Relaxed structures: Fm-3m Rb2PbCl6(100) on P3221 SiO2(10-11)

2 cells of Rb2PbCl6(100) on 3 of SiO2(10-11), with [010] along [1-10-1]; the film is strained by +2.0% and −4.6% in the plane and +1.6% along its normal. The learned potential PET-MAD placed the film on the substrate, for up to three pairs of terminations. DFT then relaxed up to 6 Å on each side of the interface, with the rest of the substrate held and the rest of the film rigid, and the same atoms of each slab alone.

The interface (60 Cl, 108 O, 10 Pb, 20 Rb and 54 Si atoms), relaxed in r2SCAN+rVV10:
252
Lattice="-7.311 -6.8404 0 7.311 -6.8404 0 0 0 60.48" pbc="T T F"
O -0.618 -11.086 6.748
O -3.055 -4.245 6.748
O 1.819 -4.245 6.748
Si -1.241 -10.576 8.041
Si -3.678 -3.736 8.041
Si 1.196 -3.736 8.041
O -1.223 -8.845 8.24
O 3.651 -8.845 8.24
O 1.214 -2.004 8.24
O -2.802 -10.886 8.428
O 2.072 -10.886 8.428
O -0.365 -4.046 8.428
Si -1.845 -7.809 9.203
Si 3.029 -7.809 9.203
Si 0.592 -0.969 9.203
O -6.16 -6.359 9.299
O -1.286 -6.359 9.299
O 3.588 -6.359 9.299
O -0.416 -11.012 9.437
O -2.853 -4.172 9.437
O 2.021 -4.172 9.437
Si 1.095 -11.535 9.49
Si -1.342 -4.695 9.49
Si 3.532 -4.695 9.49
O -3.141 -8.167 10.046
O 1.733 -8.167 10.046
O -0.704 -1.326 10.046
O 1.631 -11.27 10.998
O -0.806 -4.429 10.998
O 4.068 -4.429 10.998
Si -3.751 -7.775 11.52
Si 1.123 -7.775 11.52
Si 5.997 -7.775 11.52
O -5.261 -8.377 11.615
O -0.387 -8.377 11.615
O 4.487 -8.377 11.615
O -3.767 -6.181 11.623
O 1.107 -6.181 11.623
O 5.981 -6.181 11.623
Si -4.716 -4.979 12.149
Si 0.158 -4.979 12.149
Si 5.032 -4.979 12.149
O -2.799 -8.429 12.635
O 2.075 -8.429 12.635
O -0.362 -1.588 12.635
O -1.33 -10.636 12.694
O -3.767 -3.795 12.694
O 1.107 -3.795 12.694
Si -1.305 -9.024 12.821
Si 3.569 -9.024 12.821
Si 1.132 -2.183 12.821
O -5.636 -5.576 13.331
O -0.762 -5.576 13.331
O 4.112 -5.576 13.331
O -0.762 -8.64 14.289
O 4.112 -8.64 14.289
O 1.675 -1.8 14.289
Si 1.132 -12.033 14.799
Si -1.305 -5.192 14.799
Si 3.569 -5.192 14.799
O 1.107 -10.421 14.926
O -1.33 -3.581 14.926
O 3.544 -3.581 14.926
O -0.345 -12.648 14.994
O -2.782 -5.807 14.994
O 2.092 -5.807 14.994
Si -4.701 -9.226 15.471
Si 0.173 -9.226 15.471
Si -2.264 -2.385 15.471
O -5.219 -5.804 15.947
O -0.345 -5.804 15.947
O 4.529 -5.804 15.947
O -3.767 -8.031 16.016
O 1.107 -8.031 16.016
O 5.981 -8.031 16.016
Si -3.742 -6.419 16.142
Si 1.132 -6.419 16.142
Si 6.006 -6.419 16.142
O -0.762 -9.812 16.652
O 4.112 -9.812 16.652
O 1.675 -2.971 16.652
O -0.762 -12.876 17.611
O -3.199 -6.035 17.611
O 1.675 -6.035 17.611
Si -1.305 -9.428 18.12
Si 3.569 -9.428 18.12
Si 1.132 -2.588 18.12
O -6.204 -7.816 18.247
O -1.33 -7.816 18.247
O 3.544 -7.816 18.247
O -2.782 -10.043 18.316
O 2.092 -10.043 18.316
O -0.345 -3.202 18.316
Si 0.173 -13.462 18.792
Si -2.264 -6.621 18.792
Si 2.61 -6.621 18.792
O 1.107 -12.267 19.337
O -0.345 -10.04 19.269
O -1.33 -5.426 19.337
O 3.544 -5.426 19.337
O -2.782 -3.2 19.269
O 2.092 -3.2 19.269
Si 1.132 -10.655 19.464
Si -1.305 -3.814 19.464
Si 3.569 -3.814 19.464
O -3.199 -7.207 19.974
O 1.675 -7.207 19.974
O 6.549 -7.207 19.974
O -3.199 -10.271 20.932
O 1.675 -10.271 20.932
O -0.762 -3.431 20.932
Si -3.768 -6.827 21.436
Si 1.109 -6.832 21.436
Si 5.927 -6.817 21.403
O 4.476 -7.479 21.455
O 1.103 -5.222 21.55
O -1.361 -12.077 21.64
O -5.309 -7.38 21.601
O -0.373 -7.433 21.611
O -3.786 -5.222 21.567
Si 2.605 -10.857 22.116
Si 0.153 -4.054 22.111
Si -2.297 -10.835 22.158
O 3.577 -9.663 22.59
O -1.329 -9.648 22.639
O -2.822 -7.471 22.573
O 2.094 -7.434 22.577
O 1.101 -2.828 22.579
Si 3.562 -8.064 22.672
Si -1.313 -8.038 22.794
Si 1.161 -1.249 22.777
O -0.498 -0.67 22.762
O 1.672 -11.372 23.308
O -0.793 -4.62 23.279
O 4.047 -4.555 23.306
O 4.371 -7.632 24.007
O -5.619 -7.693 24.212
O -0.707 -7.611 24.215
Si 5.907 -7.839 24.425
O -0.977 -2.497 24.678
Si 1.158 -10.886 24.779
Si 3.594 -4.175 24.833
Si -1.213 -4.115 24.776
O -0.365 -11.329 24.934
O -3.657 -9.381 24.896
O 1.266 -9.267 24.86
O 2.091 -4.666 25.084
O -2.768 -4.412 25.062
Si -4.552 -8.128 25.39
Si 0.269 -8.106 25.427
O 6.344 -6.847 25.537
O -3.604 -6.851 25.608
O 2.101 -11.59 25.875
O 4.579 -4.891 25.873
O -0.34 -4.822 25.886
O 1.197 -6.923 25.969
Si -1.148 -12.133 26.149
Si -3.705 -5.296 26.055
Si 1.162 -5.306 26.294
Cl -0.887 -8.842 26.901
Cl 1.657 -1.771 26.977
O -0.721 -11.963 27.614
O -3.189 -5.074 27.59
O 1.623 -4.931 27.747
Cl -1.124 -2.889 28.365
Rb 3.363 -7.951 28.612
Cl -4.04 -6.126 28.629
Rb 4.12 -4.147 28.78
Cl -0.801 -6.543 29.158
Pb 0.377 -4.458 29.67
Pb 0.371 -11.841 30.079
Cl 1.822 -2.439 30.256
Cl 5.5 -6.647 30.497
Cl 2.496 -10.039 30.564
Cl -1.148 -9.709 30.557
Cl 2.174 -5.885 30.819
Cl -0.737 -4.247 31.937
Cl 0.451 -11.902 32.828
Rb 0.505 -8.344 32.98
Cl -3.379 -8.187 33.048
Rb 4.425 -4.766 33.044
Cl 3.969 -8.203 33.097
Rb -3.634 -4.777 33.178
Rb 0.21 -1.387 33.226
Cl 2.143 -9.962 35.62
Cl -1.527 -9.95 35.619
Pb -3.354 -8.207 35.621
Pb 3.957 -8.207 35.621
Cl -5.179 -6.464 35.625
Cl -1.543 -6.451 35.619
Cl 2.132 -6.464 35.625
Cl 5.768 -6.451 35.619
Cl -1.527 -3.109 35.619
Cl 2.143 -3.121 35.62
Cl 0.298 -11.627 38.225
Cl -3.353 -8.208 38.168
Rb 0.3 -8.207 38.164
Cl 3.958 -8.208 38.168
Rb -3.355 -4.786 38.229
Cl 0.298 -4.787 38.225
Rb 3.956 -4.786 38.229
Rb 0.3 -1.366 38.164
Pb 0.301 -11.627 40.771
Cl -1.524 -9.884 40.775
Cl 2.113 -9.871 40.769
Cl -5.183 -6.53 40.769
Cl -1.512 -6.541 40.771
Cl 2.128 -6.53 40.769
Cl 5.799 -6.541 40.771
Pb 0.301 -4.787 40.771
Cl -1.524 -3.043 40.775
Cl 2.112 -3.031 40.769
Cl 0.302 -11.629 43.318
Rb -3.355 -4.787 43.315
Cl 0.302 -4.788 43.318
Rb 3.956 -4.787 43.315
Cl -3.357 -8.207 43.375
Rb 0.301 -8.206 43.379
Cl 3.954 -8.207 43.375
Rb 0.301 -1.366 43.379
Cl 2.143 -9.962 45.921
Cl -1.527 -9.95 45.919
Pb -3.354 -8.207 45.922
Pb 3.957 -8.207 45.922
Cl -5.179 -6.464 45.926
Cl -1.543 -6.451 45.92
Cl 2.132 -6.464 45.926
Cl 5.768 -6.451 45.92
Cl -1.527 -3.109 45.919
Cl 2.143 -3.121 45.921
Cl -3.352 -8.211 48.471
Rb 0.306 -8.21 48.489
Cl 3.959 -8.211 48.471
Rb -3.35 -4.791 48.519
Rb 3.961 -4.791 48.519
Rb 0.306 -1.37 48.489
Cl 0.305 -11.629 48.607
Cl 0.305 -4.789 48.607
Cl -1.523 -9.883 51.104
Cl 2.135 -9.888 51.1
Cl -5.18 -6.542 51.105
Cl -1.526 -6.537 51.103
Cl 2.131 -6.542 51.105
Cl 5.785 -6.537 51.103
Cl -1.523 -3.043 51.104
Cl 2.135 -3.048 51.1
Pb 0.304 -11.632 51.166
Pb 0.304 -4.791 51.166
Rb -3.352 -4.789 53.149
Rb 3.959 -4.789 53.149
Cl 0.304 -11.626 53.721
Cl 0.304 -4.786 53.721

The strained slab of Fm-3m Rb2PbCl6(100) alone (60 Cl, 10 Pb and 20 Rb atoms), relaxed in r2SCAN+rVV10:
90
Lattice="-7.311 -6.8404 0 7.311 -6.8404 0 0 0 40.32" pbc="T T F"
Cl 0.238 -11.651 7.209
Cl 0.238 -4.811 7.209
Rb -3.418 -4.81 7.776
Rb 3.893 -4.81 7.776
Pb 0.239 -11.655 9.765
Cl -1.59 -9.909 9.832
Cl 2.069 -9.912 9.834
Cl -5.247 -6.564 9.824
Cl -1.59 -6.559 9.828
Cl 2.064 -6.564 9.824
Cl 5.721 -6.559 9.828
Pb 0.239 -4.814 9.765
Cl -1.59 -3.069 9.832
Cl 2.069 -3.071 9.834
Cl 0.241 -11.655 12.325
Cl 0.241 -4.815 12.325
Rb 0.239 -8.235 12.445
Rb -3.416 -4.814 12.411
Rb 3.895 -4.814 12.411
Rb 0.239 -1.394 12.445
Cl -3.422 -8.233 12.459
Cl 3.889 -8.233 12.459
Cl -1.593 -9.974 15.008
Cl 2.078 -9.986 15.01
Pb -3.42 -8.231 15.01
Pb 3.891 -8.231 15.01
Cl -5.245 -6.488 15.014
Cl -1.608 -6.475 15.008
Cl 2.066 -6.488 15.014
Cl 5.703 -6.475 15.008
Cl -1.593 -3.133 15.008
Cl 2.078 -3.145 15.01
Cl 0.233 -11.651 17.614
Cl -3.418 -8.232 17.557
Rb 0.235 -8.231 17.554
Cl 3.893 -8.232 17.557
Rb -3.42 -4.81 17.618
Cl 0.233 -4.811 17.614
Rb 3.891 -4.81 17.618
Rb 0.235 -1.39 17.554
Pb 0.236 -11.652 20.161
Cl -1.589 -9.908 20.165
Cl 2.047 -9.896 20.159
Cl -5.248 -6.554 20.158
Cl -1.577 -6.566 20.16
Cl 2.063 -6.554 20.158
Cl 5.734 -6.566 20.16
Pb 0.236 -4.811 20.161
Cl -1.589 -3.067 20.165
Cl 2.047 -3.055 20.159
Cl 0.237 -11.653 22.707
Rb -3.421 -4.811 22.704
Cl 0.237 -4.812 22.707
Rb 3.89 -4.811 22.704
Cl -3.423 -8.231 22.764
Rb 0.235 -8.23 22.769
Cl 3.888 -8.231 22.764
Rb 0.235 -1.39 22.769
Cl -1.593 -9.974 25.309
Cl 2.078 -9.986 25.311
Pb -3.42 -8.231 25.311
Pb 3.891 -8.231 25.311
Cl -5.245 -6.488 25.315
Cl -1.608 -6.475 25.309
Cl 2.066 -6.488 25.315
Cl 5.703 -6.475 25.309
Cl -1.593 -3.133 25.309
Cl 2.078 -3.145 25.311
Cl -3.417 -8.235 27.86
Rb 0.241 -8.235 27.878
Cl 3.894 -8.235 27.86
Rb -3.415 -4.815 27.909
Rb 3.896 -4.815 27.909
Rb 0.241 -1.394 27.878
Cl 0.24 -11.653 27.996
Cl 0.24 -4.813 27.996
Cl -1.589 -9.907 30.494
Cl 2.07 -9.912 30.489
Cl -5.245 -6.566 30.495
Cl -1.591 -6.562 30.493
Cl 2.066 -6.566 30.495
Cl 5.72 -6.562 30.493
Cl -1.589 -3.067 30.494
Cl 2.07 -3.072 30.489
Pb 0.239 -11.656 30.556
Pb 0.239 -4.815 30.556
Rb -3.417 -4.813 32.539
Rb 3.894 -4.813 32.539
Cl 0.239 -11.65 33.111
Cl 0.239 -4.81 33.111

The interface (60 Cl, 108 O, 10 Pb, 20 Rb and 54 Si atoms), relaxed in r2SCAN+rVV10:
252
Lattice="-7.311 -6.8404 0 7.311 -6.8404 0 0 0 60.48" pbc="T T F"
O -4.094 -6.699 6.81
O 0.78 -6.699 6.81
O 5.654 -6.699 6.81
O -1.694 -8.196 6.957
O 3.18 -8.196 6.957
O 0.743 -1.355 6.957
Si -2.732 -6.988 7.421
Si 2.142 -6.988 7.421
Si 7.016 -6.988 7.421
O -3.172 -10.365 7.542
O 1.702 -10.365 7.542
O -0.735 -3.524 7.542
Si -1.994 -9.377 8
Si 2.88 -9.377 8
Si 0.443 -2.537 8
O 0.51 -12.634 8.155
O -1.927 -5.794 8.155
O 2.947 -5.794 8.155
Si 0.67 -11.102 8.548
Si -1.767 -4.262 8.548
Si 3.107 -4.262 8.548
O -0.741 -10.239 8.565
O -3.178 -3.399 8.565
O 1.696 -3.399 8.565
O -2.891 -8.199 8.999
O 1.983 -8.199 8.999
O -0.454 -1.358 8.999
O 1.455 -11.072 9.997
O -0.982 -4.232 9.997
O 3.892 -4.232 9.997
Si -3.702 -7.757 10.389
Si 1.172 -7.757 10.389
Si 6.046 -7.757 10.389
O -3.898 -6.143 10.368
O 0.976 -6.143 10.368
O 5.85 -6.143 10.368
O -5.158 -8.42 10.59
O -0.284 -8.42 10.59
O 4.59 -8.42 10.59
Si -4.792 -4.936 11.007
Si 0.082 -4.936 11.007
Si 4.956 -4.936 11.007
O -1.33 -10.636 11.586
O -2.744 -8.309 11.565
O 2.13 -8.309 11.565
O -3.767 -3.795 11.586
O 1.107 -3.795 11.586
O -0.307 -1.468 11.565
Si -1.305 -9.024 11.713
Si 3.569 -9.024 11.713
Si 1.132 -2.183 11.713
O -5.636 -5.576 12.223
O -0.762 -5.576 12.223
O 4.112 -5.576 12.223
O -0.762 -8.64 13.181
O 4.112 -8.64 13.181
O 1.675 -1.8 13.181
Si 1.132 -12.033 13.691
Si -1.305 -5.192 13.691
Si 3.569 -5.192 13.691
O 1.107 -10.421 13.818
O -1.33 -3.581 13.818
O 3.544 -3.581 13.818
O -0.345 -12.648 13.886
O -2.782 -5.807 13.886
O 2.092 -5.807 13.886
Si -4.701 -9.226 14.363
Si 0.173 -9.226 14.363
Si -2.264 -2.385 14.363
O -5.219 -5.804 14.839
O -0.345 -5.804 14.839
O 4.529 -5.804 14.839
O -3.767 -8.031 14.908
O 1.107 -8.031 14.908
O 5.981 -8.031 14.908
Si -3.742 -6.419 15.034
Si 1.132 -6.419 15.034
Si 6.006 -6.419 15.034
O -0.762 -9.812 15.544
O 4.112 -9.812 15.544
O 1.675 -2.971 15.544
O -0.762 -12.876 16.503
O -3.199 -6.035 16.503
O 1.675 -6.035 16.503
Si -1.305 -9.428 17.012
Si 3.569 -9.428 17.012
Si 1.132 -2.588 17.012
O -6.204 -7.816 17.139
O -1.33 -7.816 17.139
O 3.544 -7.816 17.139
O -2.782 -10.043 17.208
O 2.092 -10.043 17.208
O -0.345 -3.202 17.208
Si 0.173 -13.462 17.684
Si -2.264 -6.621 17.684
Si 2.61 -6.621 17.684
O 1.107 -12.267 18.229
O -0.345 -10.04 18.161
O -1.33 -5.426 18.229
O 3.544 -5.426 18.229
O -2.782 -3.2 18.161
O 2.092 -3.2 18.161
Si 1.132 -10.655 18.356
Si -1.305 -3.814 18.356
Si 3.569 -3.814 18.356
O -3.199 -7.207 18.866
O 1.675 -7.207 18.866
O 6.549 -7.207 18.866
O -3.199 -10.271 19.824
O 1.675 -10.271 19.824
O -0.762 -3.431 19.824
Si 5.948 -7.002 20.333
Si -3.749 -6.917 20.346
O 4.606 -7.896 20.389
Si 1.133 -6.924 20.372
O -5.174 -7.693 20.466
O -0.261 -7.715 20.583
O 5.66 -5.44 20.579
O -3.953 -5.333 20.64
O 0.913 -5.328 20.579
Si -2.464 -10.984 21.072
Si 2.429 -10.915 21.103
Si -0.025 -4.125 21.105
O -2.748 -7.563 21.424
O 2.228 -7.43 21.447
O -0.276 -0.662 21.446
O -1.427 -9.881 21.613
Si 1.155 -1.351 21.626
Si -1.306 -8.262 21.702
Si 3.647 -8.162 21.675
O 3.347 -9.765 21.804
O 0.938 -2.95 21.753
O 1.281 -11.5 22.081
O -1.113 -4.709 22.159
O 3.737 -4.579 22.162
O 4.462 -7.47 22.886
O -5.35 -7.727 23.073
O -0.872 -7.901 23.178
O -0.808 -12.468 23.397
Si 0.499 -11.511 23.517
O -3.157 -5.6 23.697
O 1.731 -5.398 23.72
Si -1.697 -4.755 23.688
Si 3.177 -4.676 23.68
Si 5.298 -6.58 23.975
O 0.265 -10.062 24.09
Si -4.483 -6.368 24.154
O -1.81 -3.233 24.188
O 3.03 -3.158 24.223
O -5.711 -5.425 24.479
Si 2.053 -1.94 24.495
Si -0.398 -8.636 24.6
O 4.222 -5.519 24.586
O -0.7 -5.544 24.675
O 0.904 -7.648 24.946
Si 0.82 -6.051 24.912
O 0.591 -2.34 24.895
O 5.868 -7.591 25.062
O -4.397 -7.58 25.224
Si -1.039 -2.338 25.377
O -1.481 -8.736 25.693
Cl 1.495 -5.309 26.69
O -1.332 -2.747 26.826
Rb -2.702 -7.745 27.801
Cl -6.171 -7.124 27.829
Rb 5.044 -7.355 28.014
Cl 2.165 -8.822 28.852
Cl -0.647 -5.486 29.677
Cl 2.938 -5.647 30.225
Pb -6.231 -7.167 30.337
Pb 0.981 -7.206 30.251
Cl -0.777 -12.285 30.441
Cl -4.437 -8.956 30.457
Cl -0.884 -8.864 30.547
Cl -4.446 -5.382 30.485
Cl -0.724 -2.109 30.498
Cl 1.26 -7.272 32.744
Cl -6.24 -7.189 32.931
Rb -2.76 -7.191 32.901
Rb 4.872 -7.181 32.926
Rb 0.978 -10.695 33.013
Cl -2.641 -10.639 32.966
Cl -2.609 -3.77 32.952
Rb 1.094 -3.729 32.958
Cl -0.785 -12.365 35.499
Pb -2.612 -10.623 35.502
Cl -4.437 -8.879 35.506
Cl -0.801 -8.867 35.5
Cl 2.874 -8.879 35.506
Cl -4.426 -5.537 35.501
Cl -0.785 -5.525 35.499
Cl 2.885 -5.537 35.501
Pb -2.612 -3.782 35.502
Cl -0.801 -2.026 35.5
Cl -2.611 -10.624 38.048
Rb 1.042 -10.622 38.045
Cl -2.611 -3.783 38.048
Rb 1.042 -3.782 38.045
Cl -6.271 -7.202 38.105
Rb -2.613 -7.201 38.11
Cl 1.04 -7.202 38.105
Rb 4.698 -7.201 38.11
Cl -4.441 -8.945 40.65
Cl 2.87 -8.945 40.65
Cl -4.456 -5.446 40.65
Cl 2.855 -5.446 40.65
Cl -0.782 -12.299 40.656
Cl -0.77 -8.957 40.652
Pb -6.268 -7.202 40.652
Pb 1.043 -7.202 40.652
Cl -0.782 -5.459 40.656
Cl -0.77 -2.116 40.652
Cl -6.266 -7.204 43.199
Rb -2.613 -7.202 43.195
Cl 1.044 -7.204 43.199
Rb 4.698 -7.202 43.195
Cl -2.615 -10.622 43.256
Rb 1.043 -10.622 43.26
Cl -2.615 -3.782 43.256
Rb 1.043 -3.781 43.26
Cl -0.785 -12.365 45.8
Pb -2.612 -10.623 45.802
Cl -4.437 -8.879 45.806
Cl -0.801 -8.867 45.8
Cl 2.874 -8.879 45.806
Cl -4.426 -5.537 45.802
Cl -0.785 -5.525 45.8
Cl 2.885 -5.537 45.802
Pb -2.612 -3.782 45.802
Cl -0.801 -2.026 45.8
Cl -2.61 -10.627 48.352
Rb 1.048 -10.626 48.369
Rb -2.608 -7.206 48.4
Rb 4.703 -7.206 48.4
Cl -2.61 -3.786 48.352
Rb 1.048 -3.785 48.369
Cl -6.264 -7.204 48.488
Cl 1.047 -7.204 48.488
Cl -0.781 -12.299 50.985
Cl -4.438 -8.957 50.986
Cl -0.784 -8.953 50.984
Cl 2.873 -8.957 50.986
Pb -6.265 -7.207 51.047
Pb 1.046 -7.207 51.047
Cl -4.434 -5.463 50.981
Cl -0.781 -5.458 50.985
Cl 2.877 -5.463 50.981
Cl -0.784 -2.112 50.984
Rb -2.61 -7.204 53.03
Rb 4.701 -7.204 53.03
Cl -6.265 -7.201 53.602
Cl 1.046 -7.201 53.602
